Relaxed point defects in Sc6SeO12 (R-3)

Each is one defect in a periodic cell, named by the atoms that it adds and removes. Nearby atoms may have rearranged, and its site needn't be the most stable one. Unless it was free, the lattice is the bulk crystal's, which may come from another functional.

One interstitial Se atom (O72Sc36Se7, charge +6), loosely relaxed in r2SCAN:
115
Lattice="0 -10.4975 -2.9041 -9.0911 -5.2488 2.9041 -9.0911 0 -8.7122" pbc="T T T"
Se -9.072 -10.497 -11.537
O -10.567 -10.14 -10.607
O -12.484 -11.591 -9.297
O -8.334 -7.008 -9.293
Sc -14.402 -11.131 -8.912
Sc -10.416 -6.925 -8.942
Sc -9.845 -3.283 -8.881
Sc -11.216 -10.177 -8.491
Sc -7.766 -8.819 -8.485
O -16.293 -10.724 -8.155
O -11.735 -2.848 -8.155
O -10.243 -12.022 -8.112
O -7.212 -10.73 -8.112
O -9.848 -8.737 -8.132
O -15.167 -7.572 -7.758
O -12.664 -6.731 -7.771
O -17.124 -14.639 -7.684
O -13.183 -9.325 -7.736
O -6.029 -7.542 -7.722
O -8.647 -1.463 -7.702
O -14.608 -14.264 -6.751
O -12.107 -13.421 -6.762
O -14.089 -11.668 -6.785
O -10.149 -6.354 -6.837
O -7.613 -5.605 -6.819
O -9.534 -3.785 -6.82
O -10.98 -10.27 -6.367
O -17.028 -8.971 -6.409
O -7.958 -8.964 -6.359
O -12.899 -4.358 -6.389
O -6.444 -2.399 -6.365
O -8.375 -12.259 -6.341
Sc -9.894 -8.459 -6.061
Sc -5.923 -4.317 -6.056
Sc -10.455 -12.102 -6.022
Sc -16.056 -10.817 -6.031
Sc -7.006 -10.76 -6.01
Sc -11.506 -2.934 -6.045
Se -9.108 -5.249 -5.888
Sc -14.94 -4.273 -5.929
Se -13.653 -13.086 -5.784
Sc -6.664 -7.517 -5.675
Sc -12.334 -6.225 -5.69
Sc -12.871 -9.862 -5.609
Sc -3.819 -9.845 -5.6
Sc -15.764 -7.561 -5.57
Sc -8.335 -1.963 -5.642
O -14.79 -9.403 -5.223
O -5.67 -9.368 -5.248
O -11.756 -8.099 -5.235
O -14.372 -6.137 -5.228
O -5.297 -6.11 -5.221
O -8.668 -6.736 -4.916
O -10.611 -4.888 -4.92
O -8.031 -4.123 -4.913
O -13.106 -14.548 -4.8
O -12.6 -11.977 -4.823
O -10.068 -11.661 -3.894
O -7.602 -10.766 -3.871
O -9.604 -9.025 -3.871
O -5.575 -3.788 -3.873
O -5.039 -1.184 -3.858
O -12.891 -9.615 -3.464
O -3.795 -9.634 -3.491
O -6.443 -7.614 -3.47
O -12.475 -6.365 -3.455
O -3.422 -6.375 -3.465
Sc -5.836 -9.55 -3.109
Sc -11.583 -8.225 -3.14
Sc -14.457 -5.918 -3.1
Sc -5.274 -5.901 -3.112
Sc -2.429 -8.226 -3.037
Sc -8.343 -7.514 -3.024
Sc -11.438 -4.765 -3.025
Sc -7.511 -3.46 -3.016
Se -9.09 -10.497 -2.904
Se -4.544 -2.622 -2.905
Sc -9.839 -13.478 -2.784
Sc -6.601 -12.771 -2.67
Sc -12.349 -11.444 -2.702
Sc -3.168 -11.428 -2.656
Sc -2.085 -4.983 -2.704
O -1.133 -6.779 -2.355
O -10.062 -6.411 -2.405
O -7.61 -5.505 -2.422
O -9.616 -3.834 -2.411
O -11.74 -13.38 -2.338
O -5.292 -11.379 -2.345
O -4.053 -4.06 -1.951
O -8.578 -11.969 -1.937
O -10.581 -10.227 -1.939
O -8.115 -9.331 -1.913
O -6.042 -2.351 -1.906
O -3.515 -1.458 -1.932
Se -9.092 -5.247 -1.452
O -5.583 -9.017 -0.987
O -3.062 -8.203 -0.989
O -12.139 -8.144 -1.001
O -5.076 -6.446 -1.009
O -9.515 -14.256 -0.892
O -1.059 -1.122 -0.897
O -6.425 -12.895 -0.576
O -1.879 -5.013 -0.601
O -8.566 -6.66 -0.494
O -10.572 -4.99 -0.481
O -8.121 -4.084 -0.499
Se -4.532 -7.908 -0.023
Sc -10.673 -7.036 0.11
Sc -6.742 -5.73 0.118
Sc -7.726 -8.891 0.214
Sc -3.723 -4.577 0.196
Sc -8.288 -12.535 0.253
O -9.806 -8.733 0.531
O -5.706 -4.13 0.548
O -7.571 -5.606 2.013

One interstitial Se atom (O72Sc36Se7, charge +4), loosely relaxed in r2SCAN:
115
Lattice="0 -10.4975 -2.9041 -9.0911 -5.2488 2.9041 -9.0911 0 -8.7122" pbc="T T T"
Se -9.079 -10.498 -11.577
O -10.57 -10.16 -10.624
O -12.489 -11.595 -9.291
O -8.337 -7.001 -9.292
Sc -14.414 -11.127 -8.925
Sc -10.419 -6.938 -8.926
Sc -9.854 -3.276 -8.886
Se -13.613 -7.909 -8.727
Sc -11.216 -10.181 -8.49
Sc -7.76 -8.812 -8.497
O -16.296 -10.716 -8.154
O -10.241 -12.029 -8.115
O -7.216 -10.722 -8.128
O -9.839 -8.748 -8.133
O -11.735 -2.853 -8.148
O -15.145 -7.547 -7.762
O -12.623 -6.752 -7.753
O -17.134 -14.631 -7.715
O -13.181 -9.331 -7.729
O -6.04 -7.529 -7.732
O -8.635 -1.459 -7.723
O -14.648 -14.248 -6.763
O -12.137 -13.439 -6.776
O -14.098 -11.665 -6.793
O -10.129 -6.366 -6.806
O -7.607 -5.586 -6.801
O -9.541 -3.788 -6.801
O -8.34 -12.24 -6.363
O -10.976 -10.274 -6.369
O -17.033 -8.969 -6.406
O -7.948 -8.96 -6.368
O -12.891 -4.368 -6.38
O -6.45 -2.398 -6.378
Sc -9.885 -8.471 -6.05
Sc -5.916 -4.31 -6.053
Sc -10.427 -12.142 -6.026
Sc -16.055 -10.813 -6.033
Sc -6.981 -10.763 -6.023
Sc -14.963 -4.287 -5.964
Sc -11.505 -2.941 -6.04
Se -9.096 -5.248 -5.852
Se -13.659 -13.086 -5.795
Sc -12.319 -6.216 -5.662
Sc -12.857 -9.866 -5.597
Sc -3.771 -9.849 -5.604
Sc -15.772 -7.554 -5.585
Sc -6.664 -7.527 -5.647
Sc -8.329 -1.978 -5.63
O -5.656 -9.38 -5.254
O -14.783 -9.398 -5.234
O -11.742 -8.098 -5.226
O -14.386 -6.132 -5.243
O -5.306 -6.101 -5.218
O -8.642 -6.715 -4.86
O -10.604 -4.902 -4.876
O -8.051 -4.115 -4.861
O -13.154 -14.552 -4.811
O -12.615 -11.976 -4.825
O -10.096 -11.608 -3.898
O -7.6 -10.787 -3.871
O -9.555 -9.008 -3.866
O -5.598 -3.751 -3.875
O -5.015 -1.175 -3.869
O -12.892 -9.598 -3.468
O -3.782 -9.646 -3.501
O -6.432 -7.662 -3.488
O -3.425 -6.374 -3.47
O -12.517 -6.348 -3.482
Sc -5.832 -9.573 -3.122
Sc -11.55 -8.179 -3.135
Sc -2.426 -8.22 -3.066
Sc -14.471 -5.901 -3.121
Sc -5.321 -5.899 -3.114
Sc -9.853 -13.473 -2.884
Se -9.09 -10.483 -2.903
Sc -8.316 -7.477 -2.905
Sc -11.444 -4.771 -2.949
Sc -7.531 -3.467 -2.903
Se -4.547 -2.624 -2.906
Sc -6.631 -12.812 -2.674
Sc -12.349 -11.418 -2.689
Sc -3.169 -11.436 -2.663
Sc -2.116 -4.994 -2.687
O -10.196 -6.637 -2.372
O -7.294 -5.493 -2.368
O -9.789 -3.6 -2.368
O -11.752 -13.339 -2.337
O -5.289 -11.395 -2.344
O -1.141 -6.788 -2.34
O -8.62 -11.96 -1.934
O -10.581 -10.19 -1.934
O -8.085 -9.358 -1.906
O -4.076 -4.072 -1.941
O -6.025 -2.309 -1.907
O -3.493 -1.489 -1.941
Se -9.128 -5.237 -1.443
O -5.564 -9.017 -0.99
O -12.162 -8.192 -1
O -3.046 -8.223 -0.979
O -5.005 -6.444 -0.999
O -9.541 -14.269 -0.94
O -1.047 -1.14 -0.939
O -6.439 -12.896 -0.584
O -1.879 -5.03 -0.58
O -8.447 -6.871 -0.513
O -10.781 -5.005 -0.484
O -8.022 -3.854 -0.518
Sc -10.649 -7.064 0.012
Sc -6.751 -5.717 -0.01
Sc -8.297 -12.523 0.242
Sc -7.753 -8.848 0.219
Sc -3.718 -4.6 0.212
O -9.84 -8.773 0.561
O -5.677 -4.151 0.567
O -7.584 -5.593 1.956

One interstitial Se atom (O72Sc36Se7, charge +5, atomic moments summing to 0.9 μB), loosely relaxed in r2SCAN:
115
Lattice="0 -10.4975 -2.9041 -9.0911 -5.2488 2.9041 -9.0911 0 -8.7122" pbc="T T T"
Se -9.079 -10.496 -11.556
O -10.57 -10.151 -10.612
O -12.487 -11.593 -9.293
O -8.336 -7.004 -9.294
Sc -14.41 -11.13 -8.919
Sc -10.419 -6.93 -8.936
Sc -9.85 -3.279 -8.887
Sc -11.217 -10.181 -8.486
Sc -7.763 -8.815 -8.491
O -16.297 -10.717 -8.156
O -10.242 -12.026 -8.112
O -7.209 -10.723 -8.121
O -9.845 -8.742 -8.132
O -11.734 -2.851 -8.149
O -15.155 -7.564 -7.756
O -12.648 -6.739 -7.763
O -17.134 -14.634 -7.697
O -13.18 -9.327 -7.731
O -6.034 -7.537 -7.726
O -8.642 -1.458 -7.709
O -14.623 -14.257 -6.757
O -12.118 -13.43 -6.764
O -14.092 -11.667 -6.79
O -10.139 -6.36 -6.824
O -7.611 -5.594 -6.813
O -9.539 -3.789 -6.813
O -8.358 -12.241 -6.355
O -10.976 -10.276 -6.365
O -17.03 -8.968 -6.408
O -7.952 -8.962 -6.364
O -12.892 -4.363 -6.381
O -6.446 -2.396 -6.371
Sc -9.888 -8.466 -6.056
Sc -5.92 -4.31 -6.053
Sc -10.439 -12.127 -6.021
Sc -16.055 -10.814 -6.035
Sc -6.989 -10.761 -6.016
Sc -11.505 -2.938 -6.04
Se -9.102 -5.248 -5.869
Sc -14.946 -4.276 -5.943
Se -13.655 -13.085 -5.788
Sc -6.659 -7.524 -5.663
Sc -12.327 -6.221 -5.674
Sc -12.862 -9.864 -5.6
Sc -3.786 -9.845 -5.602
Sc -15.766 -7.558 -5.576
Sc -8.331 -1.966 -5.636
O -5.658 -9.375 -5.253
O -14.786 -9.402 -5.226
O -11.746 -8.099 -5.23
O -14.379 -6.134 -5.235
O -5.304 -6.102 -5.219
O -8.652 -6.731 -4.896
O -10.606 -4.897 -4.9
O -8.038 -4.114 -4.896
O -13.127 -14.549 -4.806
O -12.607 -11.977 -4.819
O -10.08 -11.644 -3.897
O -7.602 -10.777 -3.873
O -9.585 -9.022 -3.87
O -5.586 -3.774 -3.871
O -5.027 -1.183 -3.865
O -12.889 -9.602 -3.463
O -3.787 -9.641 -3.494
O -6.435 -7.64 -3.48
O -12.493 -6.357 -3.468
O -3.433 -6.368 -3.461
Sc -5.833 -9.565 -3.118
Sc -11.563 -8.198 -3.136
Sc -2.433 -8.218 -3.051
Sc -14.459 -5.91 -3.109
Sc -5.306 -5.9 -3.112
Sc -8.333 -7.503 -2.977
Sc -11.433 -4.771 -2.984
Sc -7.525 -3.456 -2.97
Se -9.091 -10.496 -2.905
Se -4.545 -2.623 -2.904
Sc -9.851 -13.489 -2.834
Sc -6.618 -12.796 -2.673
Sc -12.35 -11.427 -2.691
Sc -3.171 -11.434 -2.659
Sc -2.103 -4.982 -2.696
O -10.127 -6.523 -2.406
O -7.48 -5.505 -2.429
O -9.685 -3.719 -2.41
O -11.749 -13.352 -2.33
O -5.293 -11.391 -2.346
O -1.139 -6.78 -2.35
O -8.599 -11.971 -1.94
O -10.581 -10.215 -1.936
O -8.103 -9.347 -1.911
O -4.065 -4.063 -1.943
O -6.036 -2.33 -1.907
O -3.506 -1.473 -1.936
Se -9.092 -5.247 -1.453
O -5.574 -9.017 -0.989
O -12.147 -8.166 -0.998
O -3.056 -8.208 -0.986
O -5.054 -6.446 -1.003
O -9.531 -14.262 -0.913
O -1.053 -1.131 -0.915
O -6.435 -12.896 -0.579
O -1.88 -5.021 -0.591
O -8.499 -6.775 -0.495
O -10.702 -4.991 -0.477
O -8.056 -3.971 -0.5
Se -4.528 -7.91 -0.02
Sc -10.659 -7.039 0.063
Sc -6.749 -5.724 0.076
Sc -8.295 -12.527 0.245
Sc -7.742 -8.866 0.213
Sc -3.721 -4.586 0.206
O -9.824 -8.752 0.545
O -5.687 -4.139 0.563
O -7.575 -5.598 1.994

O in place of one Sc atom (O73Sc35Se6, charge +1, atomic moments summing to 1.7 μB), loosely relaxed in r2SCAN:
114
Lattice="0 -10.4975 -2.9041 -9.0911 -5.2488 2.9041 -9.0911 0 -8.7122" pbc="T T T"
O -10.577 -10.137 -10.617
O -12.539 -11.618 -9.281
O -8.378 -7.045 -9.229
Sc -14.471 -11.113 -8.928
Sc -10.467 -6.866 -8.865
Sc -9.873 -3.208 -8.912
Sc -7.491 -8.833 -8.704
Sc -11.347 -10.218 -8.488
O -10.244 -12 -8.152
O -16.334 -10.737 -8.113
O -7.138 -10.692 -8.061
O -11.753 -2.834 -8.144
O -9.692 -8.875 -8.033
O -17.143 -14.6 -7.753
O -13.269 -9.35 -7.735
O -6.04 -7.62 -7.716
O -15.135 -7.517 -7.748
O -12.587 -6.758 -7.739
O -8.624 -1.423 -7.736
O -14.655 -14.256 -6.811
O -12.16 -13.427 -6.798
O -10.158 -6.238 -6.798
O -7.599 -5.566 -6.785
O -9.526 -3.727 -6.781
O -14.137 -11.672 -6.747
O -9.468 -8.739 -6.652
O -11.198 -10.365 -6.474
O -8.151 -8.875 -6.478
O -8.365 -12.239 -6.377
O -17.048 -8.949 -6.388
O -12.864 -4.39 -6.394
O -6.438 -2.355 -6.387
Sc -14.96 -4.317 -6.058
Sc -10.443 -12.151 -6.014
Sc -6.855 -11.004 -5.967
Sc -16.114 -10.789 -6.005
Sc -5.901 -4.27 -6.012
Sc -11.49 -2.952 -6.023
Se -13.615 -13.131 -5.801
Se -9.088 -5.215 -5.797
Sc -12.185 -6.189 -5.663
Sc -12.938 -9.973 -5.595
Sc -3.791 -9.847 -5.615
Sc -15.758 -7.529 -5.606
Sc -6.713 -7.431 -5.566
Sc -8.323 -1.988 -5.599
O -5.807 -9.373 -5.328
O -11.84 -8.198 -5.263
O -14.362 -6.118 -5.259
O -14.832 -9.393 -5.215
O -5.305 -6.104 -5.236
O -13.165 -14.625 -4.877
O -12.637 -12.031 -4.785
O -8.544 -6.556 -4.763
O -10.575 -4.858 -4.818
O -8.042 -4.048 -4.846
O -10.133 -11.608 -3.882
O -7.587 -10.864 -3.877
O -5.534 -3.763 -3.89
O -4.965 -1.198 -3.904
O -9.484 -9.031 -3.813
O -12.443 -6.444 -3.565
O -12.892 -9.617 -3.475
O -3.844 -9.612 -3.507
O -6.431 -7.636 -3.488
O -3.4 -6.348 -3.473
Sc -14.362 -5.91 -3.151
Sc -9.895 -13.733 -3.125
Sc -5.934 -9.553 -3.124
Sc -11.39 -8.288 -3.123
Sc -2.43 -8.203 -3.099
Sc -5.323 -5.863 -3.101
Se -9.083 -10.487 -2.901
Se -4.509 -2.647 -2.915
Sc -6.7 -12.796 -2.691
Sc -12.282 -11.432 -2.674
Sc -3.232 -11.432 -2.704
Sc -8.314 -7.266 -2.705
Sc -11.21 -4.956 -2.704
Sc -2.121 -4.921 -2.688
Sc -7.785 -3.591 -2.696
O -11.759 -13.347 -2.324
O -5.311 -11.368 -2.333
O -10.234 -6.775 -2.317
O -1.164 -6.78 -2.285
O -7.183 -5.47 -2.319
O -9.864 -3.501 -2.333
O -6.041 -2.289 -1.96
O -8.65 -11.963 -1.925
O -10.585 -10.169 -1.905
O -8.003 -9.41 -1.9
O -4.074 -4.082 -1.914
O -3.525 -1.496 -1.926
O -9.567 -14.277 -0.969
O -5.582 -8.992 -0.997
O -12.111 -8.222 -0.971
O -4.971 -6.421 -0.982
O -1.046 -1.109 -0.97
O -3.008 -8.25 -0.912
O -6.458 -12.898 -0.573
O -8.344 -6.999 -0.579
O -11.016 -5.018 -0.574
O -1.88 -5.013 -0.561
O -7.965 -3.725 -0.578
Sc -10.436 -6.923 -0.208
Sc -6.963 -5.573 -0.22
Se -9.102 -15.737 -0.01
Se -4.558 -7.884 0
Sc -8.34 -12.496 0.2
Sc -7.755 -8.805 0.208
Sc -3.761 -4.619 0.21
O -9.843 -8.734 0.588
O -5.686 -4.143 0.562
O -7.61 -5.562 1.917

O in place of one Sc atom (O73Sc35Se6, charge +3), loosely relaxed in r2SCAN:
114
Lattice="0 -10.4975 -2.9041 -9.0911 -5.2488 2.9041 -9.0911 0 -8.7122" pbc="T T T"
O -10.592 -10.129 -10.622
O -12.543 -11.614 -9.292
O -8.384 -7.036 -9.226
Sc -14.48 -11.117 -8.931
Sc -10.484 -6.865 -8.91
Sc -9.882 -3.206 -8.915
Sc -7.475 -8.821 -8.719
Sc -11.368 -10.191 -8.551
O -10.272 -11.966 -8.121
O -16.341 -10.741 -8.108
O -9.68 -8.857 -8.084
O -11.764 -2.844 -8.137
O -7.145 -10.672 -8.027
O -17.152 -14.603 -7.746
O -13.26 -9.358 -7.74
O -6.028 -7.602 -7.715
O -15.132 -7.517 -7.74
O -12.574 -6.774 -7.738
O -8.651 -1.425 -7.713
O -14.647 -14.261 -6.811
O -12.147 -13.432 -6.793
O -14.129 -11.677 -6.756
O -10.123 -6.288 -6.781
O -7.6 -5.548 -6.777
O -9.563 -3.762 -6.775
O -9.488 -8.667 -6.723
O -11.129 -10.3 -6.486
O -8.191 -8.796 -6.516
O -8.372 -12.24 -6.366
O -17.051 -8.945 -6.377
O -12.856 -4.415 -6.39
O -6.466 -2.336 -6.374
Sc -14.958 -4.319 -6.053
Sc -10.439 -12.161 -5.965
Sc -16.117 -10.781 -6.004
Sc -5.918 -4.251 -5.999
Sc -11.52 -2.953 -6.017
Sc -6.848 -11.02 -5.936
Se -13.608 -13.13 -5.806
Se -9.079 -5.208 -5.778
Sc -12.214 -6.248 -5.661
Sc -12.953 -9.961 -5.614
Sc -3.804 -9.868 -5.629
Sc -15.779 -7.508 -5.605
Sc -6.68 -7.435 -5.569
Sc -8.328 -1.946 -5.571
O -5.818 -9.37 -5.337
O -14.832 -9.382 -5.204
O -11.839 -8.269 -5.235
O -14.351 -6.131 -5.246
O -5.292 -6.084 -5.244
O -13.16 -14.623 -4.878
O -12.613 -12.02 -4.807
O -8.531 -6.557 -4.765
O -10.571 -4.893 -4.818
O -8.057 -4.044 -4.841
O -10.136 -11.605 -3.881
O -7.584 -10.872 -3.875
O -5.551 -3.756 -3.886
O -4.961 -1.19 -3.9
O -9.462 -9.032 -3.817
O -12.442 -6.459 -3.552
O -12.906 -9.61 -3.473
O -3.848 -9.62 -3.525
O -6.419 -7.629 -3.495
O -3.396 -6.353 -3.486
Sc -9.883 -13.75 -3.109
Sc -5.932 -9.55 -3.121
Sc -11.376 -8.294 -3.122
Sc -2.439 -8.205 -3.107
Sc -14.36 -5.904 -3.134
Sc -5.308 -5.849 -3.095
Se -9.069 -10.494 -2.899
Se -0.015 -10.49 -2.908
Se -4.506 -2.65 -2.918
Sc -6.69 -12.804 -2.69
Sc -12.267 -11.445 -2.684
Sc -3.239 -11.441 -2.722
Sc -8.295 -7.259 -2.687
Sc -11.203 -4.957 -2.714
Sc -2.122 -4.92 -2.706
Sc -7.76 -3.592 -2.685
O -11.759 -13.355 -2.337
O -5.314 -11.365 -2.334
O -10.227 -6.776 -2.323
O -1.169 -6.783 -2.293
O -7.174 -5.473 -2.314
O -9.859 -3.501 -2.333
O -6.033 -2.295 -1.952
O -8.655 -11.969 -1.929
O -10.578 -10.165 -1.919
O -8 -9.411 -1.901
O -4.076 -4.093 -1.927
O -3.514 -1.506 -1.933
O -9.563 -14.283 -0.97
O -5.591 -8.986 -0.991
O -12.113 -8.23 -0.972
O -4.965 -6.419 -0.972
O -1.052 -1.11 -0.962
O -3.026 -8.26 -0.93
O -6.458 -12.903 -0.573
O -8.347 -7.002 -0.576
O -11.004 -5.016 -0.574
O -1.879 -5.011 -0.553
O -7.959 -3.732 -0.577
Sc -10.439 -6.926 -0.202
Sc -6.964 -5.58 -0.207
Se -4.564 -7.882 0.003
Sc -8.343 -12.503 0.185
Sc -7.759 -8.806 0.216
Sc -3.771 -4.628 0.207
O -9.845 -8.739 0.591
O -5.688 -4.149 0.572
O -7.609 -5.583 1.938

O in place of one Sc atom (O73Sc35Se6, charge -1), loosely relaxed in r2SCAN:
114
Lattice="0 -10.4975 -2.9041 -9.0911 -5.2488 2.9041 -9.0911 0 -8.7122" pbc="T T T"
O -10.576 -10.155 -10.629
O -12.528 -11.623 -9.286
O -8.364 -7.037 -9.247
Sc -14.454 -11.12 -8.915
Sc -9.867 -3.219 -8.916
Sc -10.43 -6.911 -8.809
Sc -7.554 -8.831 -8.625
Sc -11.315 -10.215 -8.472
O -10.212 -12.03 -8.18
O -16.323 -10.734 -8.122
O -7.146 -10.724 -8.114
O -11.737 -2.839 -8.142
O -9.697 -8.908 -8.018
O -15.146 -7.515 -7.754
O -8.607 -1.429 -7.752
O -17.15 -14.604 -7.741
O -13.271 -9.324 -7.736
O -6.06 -7.589 -7.713
O -12.607 -6.739 -7.743
O -14.67 -14.268 -6.784
O -12.154 -13.438 -6.763
O -14.167 -11.706 -6.78
O -10.149 -6.195 -6.812
O -7.594 -5.567 -6.782
O -9.497 -3.706 -6.778
O -9.43 -8.929 -6.55
O -11.33 -10.51 -6.542
O -7.994 -8.944 -6.464
O -8.342 -12.239 -6.386
O -17.043 -8.966 -6.388
O -12.868 -4.384 -6.389
O -6.413 -2.382 -6.391
Sc -10.424 -12.142 -6.041
Sc -6.91 -10.907 -6.004
Sc -16.075 -10.821 -6.007
Sc -14.941 -4.319 -6.043
Sc -5.891 -4.291 -6.007
Sc -11.483 -2.964 -6.01
Se -13.63 -13.108 -5.78
Se -9.089 -5.211 -5.8
Sc -12.86 -9.811 -5.567
Sc -3.785 -9.843 -5.598
Sc -15.745 -7.554 -5.594
Sc -6.765 -7.448 -5.569
Sc -12.167 -6.244 -5.635
Sc -8.301 -2.003 -5.61
O -5.76 -9.366 -5.283
O -14.375 -6.126 -5.256
O -14.82 -9.413 -5.21
O -11.835 -8.131 -5.248
O -5.318 -6.123 -5.219
O -13.179 -14.588 -4.827
O -12.679 -12.014 -4.76
O -8.561 -6.556 -4.76
O -10.561 -4.84 -4.813
O -8.026 -4.05 -4.843
O -10.134 -11.597 -3.887
O -7.59 -10.849 -3.871
O -5.555 -3.762 -3.871
O -4.994 -1.178 -3.889
O -9.493 -9.024 -3.776
O -3.829 -9.607 -3.482
O -6.457 -7.644 -3.473
O -3.416 -6.356 -3.453
O -12.458 -6.32 -3.511
O -12.89 -9.611 -3.418
Sc -11.458 -8.19 -3.251
Sc -9.885 -13.714 -3.122
Sc -5.934 -9.556 -3.123
Sc -2.418 -8.198 -3.091
Sc -14.378 -5.886 -3.149
Sc -5.343 -5.873 -3.108
Se -9.092 -10.484 -2.886
Se -4.523 -2.631 -2.912
Sc -6.693 -12.795 -2.689
Sc -12.295 -11.425 -2.673
Sc -3.222 -11.432 -2.694
Sc -8.347 -7.282 -2.709
Sc -11.227 -4.908 -2.688
Sc -2.123 -4.937 -2.679
Sc -7.763 -3.573 -2.693
O -11.748 -13.339 -2.308
O -5.306 -11.37 -2.328
O -1.153 -6.788 -2.278
O -10.247 -6.75 -2.327
O -7.196 -5.469 -2.316
O -9.841 -3.486 -2.318
O -8.635 -11.979 -1.926
O -10.569 -10.23 -1.866
O -8.005 -9.42 -1.873
O -4.07 -4.067 -1.906
O -6.043 -2.283 -1.942
O -3.532 -1.479 -1.917
O -9.564 -14.276 -0.973
O -5.574 -8.989 -1.002
O -12.134 -8.195 -0.974
O -4.987 -6.425 -0.992
O -1.031 -1.115 -0.982
O -3.008 -8.236 -0.92
O -6.451 -12.905 -0.572
O -8.355 -7.002 -0.584
O -11.003 -5.008 -0.559
O -1.871 -5.034 -0.557
O -7.958 -3.725 -0.567
Sc -10.454 -6.927 -0.232
Sc -6.965 -5.575 -0.221
Se -9.093 -15.736 -0.013
Se -4.555 -7.877 0
Sc -8.33 -12.503 0.212
Sc -7.755 -8.808 0.213
Sc -3.751 -4.621 0.224
O -9.851 -8.737 0.585
O -5.681 -4.149 0.559
O -7.607 -5.547 1.907

O in place of one Sc atom (O73Sc35Se6, charge -3), loosely relaxed in r2SCAN:
114
Lattice="0 -10.4975 -2.9041 -9.0911 -5.2488 2.9041 -9.0911 0 -8.7122" pbc="T T T"
O -10.576 -10.214 -10.694
O -12.474 -11.622 -9.289
O -8.326 -6.982 -9.271
Sc -14.392 -11.1 -8.94
Sc -9.844 -3.26 -8.941
Sc -10.398 -6.965 -8.821
Sc -11.221 -10.165 -8.423
O -9.824 -8.825 -8.391
Sc -7.836 -8.832 -8.446
O -7.167 -10.726 -8.178
O -10.183 -12.014 -8.14
O -16.261 -10.735 -8.124
O -11.7 -2.857 -8.144
O -17.126 -14.613 -7.781
O -13.238 -9.366 -7.781
O -6.037 -7.552 -7.755
O -12.59 -6.739 -7.771
O -8.563 -1.434 -7.764
O -15.118 -7.541 -7.745
O -10.094 -6.06 -6.909
O -14.618 -14.254 -6.82
O -12.12 -13.451 -6.756
O -14.076 -11.676 -6.778
O -7.551 -5.543 -6.792
O -9.431 -3.64 -6.768
O -8.3 -12.241 -6.381
O -11.16 -10.393 -6.423
O -17.012 -8.968 -6.394
O -7.933 -8.969 -6.429
O -12.86 -4.346 -6.4
O -6.363 -2.4 -6.388
Sc -7.03 -10.705 -6.053
Sc -10.374 -12.135 -6.025
Sc -16.05 -10.833 -6.014
Sc -14.963 -4.306 -6.047
Sc -5.85 -4.324 -6.012
Sc -11.441 -2.942 -6.012
Se -13.636 -13.163 -5.793
Se -9.049 -5.185 -5.82
Sc -12.179 -6.157 -5.666
Sc -12.917 -10.105 -5.638
Sc -3.767 -9.905 -5.588
Sc -15.699 -7.568 -5.586
Sc -6.81 -7.543 -5.626
Sc -8.264 -2.008 -5.61
O -12.418 -8.132 -5.336
O -10.973 -7.798 -5.27
O -14.396 -6.084 -5.256
O -14.784 -9.428 -5.217
O -5.678 -9.393 -5.224
O -5.308 -6.161 -5.225
O -13.194 -14.627 -4.832
O -12.635 -12.081 -4.761
O -8.565 -6.541 -4.78
O -10.533 -4.799 -4.843
O -7.98 -4.046 -4.841
O -10.087 -11.649 -3.865
O -7.568 -10.862 -3.851
O -5.543 -3.777 -3.885
O -4.996 -1.181 -3.875
O -9.492 -9.069 -3.707
O -12.83 -9.703 -3.453
O -3.79 -9.643 -3.473
O -6.477 -7.676 -3.48
O -12.463 -6.29 -3.532
O -3.418 -6.399 -3.44
Sc -11.48 -8.176 -3.309
Sc -9.863 -13.745 -3.13
Sc -5.903 -9.574 -3.129
Sc -2.385 -8.236 -3.092
Sc -14.391 -5.854 -3.149
Sc -5.355 -5.914 -3.139
Se -4.524 -2.636 -2.914
Se -9.072 -10.521 -2.849
Sc -6.656 -12.803 -2.7
Sc -3.174 -11.449 -2.683
Sc -8.348 -7.303 -2.731
Sc -2.113 -4.967 -2.683
Sc -11.201 -4.915 -2.711
Sc -7.711 -3.558 -2.706
Sc -12.289 -11.476 -2.646
O -11.727 -13.387 -2.309
O -5.268 -11.381 -2.332
O -10.252 -6.773 -2.345
O -1.122 -6.817 -2.306
O -7.196 -5.475 -2.337
O -9.809 -3.499 -2.33
O -8.588 -12.017 -1.918
O -4.039 -4.084 -1.929
O -5.997 -2.356 -1.905
O -3.49 -1.504 -1.923
O -10.548 -10.325 -1.823
O -7.986 -9.456 -1.843
O -9.551 -14.314 -1.009
O -5.59 -8.992 -1.007
O -12.136 -8.2 -1.002
O -3.068 -8.214 -0.985
O -5.021 -6.43 -0.998
O -0.977 -1.167 -1.018
O -6.409 -12.887 -0.581
O -8.337 -7.015 -0.607
O -10.98 -5.032 -0.587
O -1.873 -5.028 -0.608
O -7.933 -3.73 -0.576
Sc -10.444 -6.956 -0.249
Sc -6.953 -5.577 -0.238
Se -4.543 -7.885 -0.022
Sc -8.285 -12.516 0.234
Sc -7.722 -8.819 0.203
Sc -3.722 -4.629 0.196
O -9.821 -8.764 0.551
O -5.658 -4.159 0.55
O -7.584 -5.558 1.87
Se -9.064 -5.258 2.871
